Relaxed structures: P-3m1 MgCl2(0001) on Immm Rb2PtS2(011)

12 cells of MgCl2(0001) on 6 of Rb2PtS2(011), with [1-210] along [5-11]; the film is strained by +1.1% and −3.0% in the plane and +1.0% along its normal. The learned potential PET-MAD placed the film on the substrate, for up to three pairs of terminations. DFT then relaxed up to 6 Å on each side of the interface, with the rest of the substrate held and the rest of the film rigid, and the same atoms of each slab alone.

The interface (96 Cl, 48 Mg, 24 Pt, 48 Rb and 48 S atoms), relaxed in r2SCAN+rVV10:
264
Lattice="-9.1037 6.0955 0 -3.6415 -12.191 0 0 0 57.6" pbc="T T F"
Rb -3.644 -10.524 6.585
Rb -9.107 -4.429 6.585
Rb -5.465 -4.429 6.585
Rb -1.823 -4.429 6.585
Rb -7.286 1.667 6.585
Rb -3.644 1.667 6.585
S -9.109 -7.806 7.09
S -5.467 -7.806 7.09
S -10.929 -1.711 7.09
S -7.288 -1.711 7.09
S -3.647 -1.711 7.09
S -9.109 4.385 7.09
Pt -10.931 -6.911 8.322
Pt -7.289 -6.911 8.322
Pt -3.648 -6.911 8.322
Pt -9.11 -0.816 8.322
Pt -5.468 -0.816 8.322
Pt -1.827 -0.816 8.322
S -3.647 -12.067 9.53
S -9.11 -5.971 9.53
S -5.468 -5.971 9.53
S -1.827 -5.971 9.53
S -7.289 0.124 9.53
S -3.647 0.124 9.53
Rb -5.466 -9.305 10.148
Rb -10.928 -3.21 10.148
Rb -7.287 -3.21 10.148
Rb -3.645 -3.21 10.148
Rb -9.107 2.886 10.148
Rb -5.466 2.886 10.148
Rb -10.925 -6.228 12.351
Rb -7.283 -6.228 12.351
Rb -3.642 -6.228 12.351
Rb -9.104 -0.133 12.351
Rb -5.462 -0.133 12.351
Rb -1.821 -0.133 12.351
S -7.283 -9.562 12.922
S -3.642 -9.562 12.922
S -9.104 -3.466 12.922
S -5.462 -3.466 12.922
S -1.821 -3.466 12.922
S -7.283 2.629 12.922
Pt -5.462 -8.652 14.149
Pt -10.925 -2.557 14.149
Pt -7.283 -2.557 14.149
Pt -3.642 -2.557 14.149
Pt -9.104 3.539 14.149
Pt -5.462 3.538 14.149
S -7.283 -7.743 15.375
S -3.642 -7.743 15.375
S -9.104 -1.647 15.375
S -5.462 -1.647 15.375
S -1.821 -1.647 15.375
S -7.283 4.448 15.375
Rb -3.642 -11.077 15.947
Rb -9.104 -4.981 15.947
Rb -5.462 -4.981 15.947
Rb -1.821 -4.981 15.947
Rb -7.283 1.114 15.947
Rb -3.642 1.114 15.947
Rb -9.104 -7.997 18.183
Rb -5.462 -7.997 18.183
Rb -10.925 -1.902 18.183
Rb -7.283 -1.902 18.183
Rb -3.642 -1.902 18.183
Rb -9.104 4.194 18.183
S -10.925 -5.236 18.755
S -7.283 -5.236 18.755
S -3.642 -5.236 18.755
S -9.104 0.86 18.755
S -5.462 0.86 18.755
S -1.821 0.86 18.755
Pt -3.642 -10.422 19.982
Pt -9.104 -4.326 19.982
Pt -5.462 -4.326 19.982
Pt -1.821 -4.326 19.982
Pt -7.283 1.769 19.982
Pt -3.642 1.769 19.982
S -5.462 -9.512 21.208
S -10.925 -3.417 21.208
S -7.283 -3.417 21.208
S -3.642 -3.417 21.208
S -9.104 2.679 21.208
S -5.462 2.679 21.208
Rb -10.925 -6.75 21.78
Rb -7.283 -6.75 21.78
Rb -3.642 -6.75 21.78
Rb -9.104 -0.655 21.78
Rb -5.462 -0.655 21.78
Rb -1.821 -0.655 21.78
Rb -3.64 -9.787 23.997
Rb -9.104 -3.669 23.994
Rb -5.471 -3.688 23.996
Rb -1.817 -3.687 23.996
Rb -7.283 2.413 23.995
Rb -3.638 2.424 23.988
S -9.103 -6.973 24.568
S -5.455 -7.003 24.601
S -10.927 -0.896 24.602
S -7.291 -0.9 24.595
S -3.645 -0.878 24.56
S -9.101 5.18 24.599
Pt -10.924 -6.077 25.82
Pt -7.28 -6.075 25.816
Pt -3.643 -6.081 25.841
Pt -9.106 0.019 25.835
Pt -5.465 0.025 25.811
Pt -1.821 0.011 25.816
S -9.097 -5.17 27.045
S -3.644 0.904 27.05
S -3.644 -11.305 27.074
S -5.471 -5.209 27.088
S -1.821 -5.201 27.091
S -7.279 0.913 27.069
Rb -9.077 -8.548 27.436
Rb -3.66 -2.494 27.382
Rb -5.45 -8.579 27.518
Rb -10.945 -2.483 27.494
Rb -7.295 -2.434 27.542
Rb -9.1 3.62 27.532
Cl -3.633 -9.508 30.642
Cl -6.683 -7.51 30.64
Cl -3.467 -5.976 30.626
Cl -6.512 -3.918 30.649
Cl -9.531 -1.911 30.621
Cl -9.701 -5.47 30.671
Cl -3.317 -2.403 30.682
Cl -6.327 -0.398 30.65
Cl -3.152 1.149 30.689
Cl -9.379 1.67 30.653
Cl -6.223 3.176 30.682
Cl -9.243 5.19 30.681
Mg -2.52 -7.806 32.032
Mg -5.53 -5.789 31.983
Mg -11.751 -5.283 32.025
Mg -2.348 -4.288 32.021
Mg -8.58 -3.775 32.039
Mg -8.405 -0.193 31.999
Mg -5.221 1.306 32.042
Mg -5.704 -9.35 32.069
Mg -8.745 -7.301 32.065
Mg -5.405 -2.233 32.076
Mg -2.199 -0.694 32.072
Mg -8.294 3.346 32.095
Cl -4.702 -11.19 33.438
Cl -7.777 -9.161 33.438
Cl -4.587 -7.631 33.414
Cl -7.587 -5.611 33.414
Cl -4.424 -4.102 33.407
Cl -10.653 -3.563 33.409
Cl -1.262 -2.576 33.446
Cl -7.484 -2.053 33.421
Cl -10.475 -0.031 33.402
Cl -7.297 1.483 33.426
Cl -10.807 -7.133 33.452
Cl -4.271 -0.537 33.451
Cl -3.59 -9.46 36.53
Cl -6.625 -7.428 36.53
Cl -3.439 -5.904 36.53
Cl -9.66 -5.397 36.53
Cl -6.473 -3.873 36.53
Cl -3.287 -2.349 36.53
Cl -9.508 -1.841 36.53
Cl -6.322 -0.317 36.53
Cl -3.135 1.207 36.53
Cl -9.356 1.715 36.53
Cl -6.17 3.239 36.53
Cl -9.204 5.271 36.53
Mg -5.659 -9.28 37.912
Mg -2.473 -7.756 37.912
Mg -8.694 -7.248 37.912
Mg -5.507 -5.724 37.912
Mg -11.728 -5.217 37.912
Mg -2.321 -4.201 37.912
Mg -8.542 -3.693 37.912
Mg -5.356 -2.169 37.912
Mg -2.169 -0.645 37.912
Mg -8.39 -0.137 37.912
Mg -5.204 1.387 37.912
Mg -8.238 3.419 37.912
Cl -4.694 -11.133 39.294
Cl -7.728 -9.101 39.294
Cl -4.542 -7.578 39.294
Cl -10.763 -7.07 39.294
Cl -7.577 -5.546 39.294
Cl -4.391 -4.022 39.294
Cl -10.611 -3.514 39.294
Cl -1.204 -2.498 39.294
Cl -7.425 -1.99 39.294
Cl -4.239 -0.466 39.294
Cl -10.46 0.042 39.294
Cl -7.273 1.566 39.294
Cl -3.59 -9.46 42.432
Cl -6.625 -7.428 42.432
Cl -3.439 -5.904 42.432
Cl -9.66 -5.397 42.432
Cl -6.473 -3.873 42.432
Cl -3.287 -2.349 42.432
Cl -9.508 -1.841 42.432
Cl -6.322 -0.317 42.432
Cl -3.135 1.207 42.432
Cl -9.356 1.715 42.432
Cl -6.17 3.239 42.432
Cl -9.204 5.271 42.432
Mg -5.659 -9.28 43.814
Mg -2.473 -7.756 43.814
Mg -8.694 -7.248 43.814
Mg -5.507 -5.724 43.814
Mg -11.728 -5.217 43.814
Mg -2.321 -4.201 43.814
Mg -8.542 -3.693 43.814
Mg -5.356 -2.169 43.814
Mg -2.169 -0.645 43.814
Mg -8.39 -0.137 43.814
Mg -5.204 1.387 43.814
Mg -8.238 3.419 43.814
Cl -4.694 -11.133 45.196
Cl -7.728 -9.101 45.196
Cl -4.542 -7.578 45.196
Cl -10.763 -7.07 45.196
Cl -7.577 -5.546 45.196
Cl -4.391 -4.022 45.196
Cl -10.611 -3.514 45.196
Cl -1.204 -2.498 45.196
Cl -7.425 -1.99 45.196
Cl -4.239 -0.466 45.196
Cl -10.46 0.042 45.196
Cl -7.273 1.566 45.196
Cl -3.571 -9.416 48.291
Cl -6.605 -7.384 48.291
Cl -3.419 -5.86 48.291
Cl -9.64 -5.352 48.291
Cl -6.454 -3.828 48.291
Cl -3.267 -2.304 48.291
Cl -9.488 -1.796 48.291
Cl -6.302 -0.272 48.291
Cl -3.116 1.251 48.291
Cl -9.337 1.759 48.291
Cl -6.15 3.283 48.291
Cl -9.185 5.315 48.291
Mg -5.641 -9.236 49.669
Mg -2.454 -7.712 49.669
Mg -8.675 -7.204 49.669
Mg -5.489 -5.68 49.669
Mg -11.71 -5.172 49.669
Mg -2.303 -4.156 49.669
Mg -8.524 -3.648 49.669
Mg -5.337 -2.124 49.669
Mg -2.151 -0.6 49.669
Mg -8.372 -0.092 49.669
Mg -5.185 1.432 49.669
Mg -8.22 3.463 49.669
Cl -4.674 -11.089 51.059
Cl -7.708 -9.057 51.059
Cl -4.522 -7.534 51.059
Cl -10.743 -7.026 51.059
Cl -7.557 -5.502 51.059
Cl -4.37 -3.978 51.059
Cl -10.591 -3.47 51.059
Cl -1.184 -2.454 51.059
Cl -7.405 -1.946 51.059
Cl -4.218 -0.422 51.059
Cl -10.439 0.086 51.059
Cl -7.253 1.61 51.059

The strained slab of P-3m1 MgCl2(0001) alone (96 Cl and 48 Mg atoms), relaxed in r2SCAN+rVV10:
144
Lattice="-9.1037 6.0955 0 -3.6415 -12.191 0 0 0 33.6" pbc="T T F"
Cl -3.634 -9.551 6.609
Cl -6.668 -7.517 6.611
Cl -3.481 -5.995 6.61
Cl -9.703 -5.487 6.612
Cl -6.516 -3.963 6.61
Cl -3.331 -2.438 6.609
Cl -9.551 -1.931 6.611
Cl -6.363 -0.407 6.611
Cl -3.179 1.118 6.609
Cl -9.399 1.625 6.611
Cl -6.213 3.149 6.61
Cl -9.247 5.18 6.613
Mg -5.704 -9.369 7.998
Mg -2.518 -7.846 8
Mg -8.738 -7.337 7.999
Mg -5.552 -5.813 7.999
Mg -11.773 -5.306 8
Mg -2.366 -4.289 7.997
Mg -8.585 -3.783 7.999
Mg -5.399 -2.258 7.999
Mg -2.215 -0.732 7.998
Mg -8.434 -0.226 7.998
Mg -5.248 1.299 7.999
Mg -8.282 3.329 7.998
Cl -4.737 -11.221 9.377
Cl -7.77 -9.19 9.378
Cl -4.586 -7.667 9.378
Cl -10.806 -7.159 9.377
Cl -7.619 -5.637 9.378
Cl -4.433 -4.112 9.377
Cl -10.652 -3.604 9.378
Cl -1.247 -2.586 9.374
Cl -7.467 -2.08 9.376
Cl -4.283 -0.556 9.377
Cl -10.503 -0.048 9.376
Cl -7.316 1.476 9.377
Cl -3.59 -9.468 12.462
Cl -6.625 -7.436 12.462
Cl -3.439 -5.912 12.462
Cl -9.66 -5.404 12.462
Cl -6.473 -3.88 12.462
Cl -3.287 -2.356 12.462
Cl -9.508 -1.848 12.462
Cl -6.322 -0.324 12.462
Cl -3.135 1.199 12.462
Cl -9.356 1.707 12.462
Cl -6.17 3.231 12.462
Cl -9.204 5.263 12.462
Mg -5.659 -9.288 13.845
Mg -2.473 -7.764 13.845
Mg -8.694 -7.256 13.845
Mg -5.507 -5.732 13.845
Mg -11.728 -5.224 13.845
Mg -2.321 -4.208 13.845
Mg -8.542 -3.7 13.845
Mg -5.356 -2.176 13.845
Mg -2.169 -0.652 13.845
Mg -8.39 -0.145 13.845
Mg -5.204 1.379 13.845
Mg -8.238 3.411 13.845
Cl -4.694 -11.141 15.227
Cl -7.728 -9.109 15.227
Cl -4.542 -7.585 15.227
Cl -10.763 -7.077 15.227
Cl -7.577 -5.553 15.227
Cl -4.391 -4.029 15.227
Cl -10.611 -3.521 15.227
Cl -1.204 -2.506 15.227
Cl -7.425 -1.998 15.227
Cl -4.239 -0.474 15.227
Cl -10.46 0.034 15.227
Cl -7.273 1.558 15.227
Cl -3.59 -9.468 18.364
Cl -6.625 -7.436 18.364
Cl -3.439 -5.912 18.364
Cl -9.66 -5.404 18.364
Cl -6.473 -3.88 18.364
Cl -3.287 -2.356 18.364
Cl -9.508 -1.848 18.364
Cl -6.322 -0.324 18.364
Cl -3.135 1.199 18.364
Cl -9.356 1.707 18.364
Cl -6.17 3.231 18.364
Cl -9.204 5.263 18.364
Mg -5.659 -9.288 19.746
Mg -2.473 -7.764 19.746
Mg -8.694 -7.256 19.746
Mg -5.507 -5.732 19.746
Mg -11.728 -5.224 19.746
Mg -2.321 -4.208 19.746
Mg -8.542 -3.7 19.746
Mg -5.356 -2.176 19.746
Mg -2.169 -0.652 19.746
Mg -8.39 -0.145 19.746
Mg -5.204 1.379 19.746
Mg -8.238 3.411 19.746
Cl -4.694 -11.141 21.128
Cl -7.728 -9.109 21.128
Cl -4.542 -7.585 21.128
Cl -10.763 -7.077 21.128
Cl -7.577 -5.553 21.128
Cl -4.391 -4.029 21.128
Cl -10.611 -3.521 21.128
Cl -1.204 -2.506 21.128
Cl -7.425 -1.998 21.128
Cl -4.239 -0.474 21.128
Cl -10.46 0.034 21.128
Cl -7.273 1.558 21.128
Cl -3.571 -9.423 24.223
Cl -6.605 -7.391 24.223
Cl -3.419 -5.867 24.223
Cl -9.64 -5.359 24.223
Cl -6.454 -3.835 24.223
Cl -3.267 -2.312 24.223
Cl -9.488 -1.804 24.223
Cl -6.302 -0.28 24.223
Cl -3.116 1.244 24.223
Cl -9.336 1.752 24.223
Cl -6.15 3.276 24.223
Cl -9.185 5.308 24.223
Mg -5.641 -9.243 25.601
Mg -2.454 -7.719 25.601
Mg -8.675 -7.211 25.601
Mg -5.489 -5.687 25.601
Mg -11.71 -5.179 25.601
Mg -2.303 -4.163 25.601
Mg -8.524 -3.655 25.601
Mg -5.337 -2.132 25.601
Mg -2.151 -0.608 25.601
Mg -8.372 -0.1 25.601
Mg -5.185 1.424 25.601
Mg -8.22 3.456 25.601
Cl -4.674 -11.097 26.991
Cl -7.708 -9.065 26.991
Cl -4.522 -7.541 26.991
Cl -10.743 -7.033 26.991
Cl -7.557 -5.509 26.991
Cl -4.37 -3.985 26.991
Cl -10.591 -3.478 26.991
Cl -1.184 -2.462 26.991
Cl -7.405 -1.954 26.991
Cl -4.218 -0.43 26.991
Cl -10.439 0.078 26.991
Cl -7.253 1.602 26.991
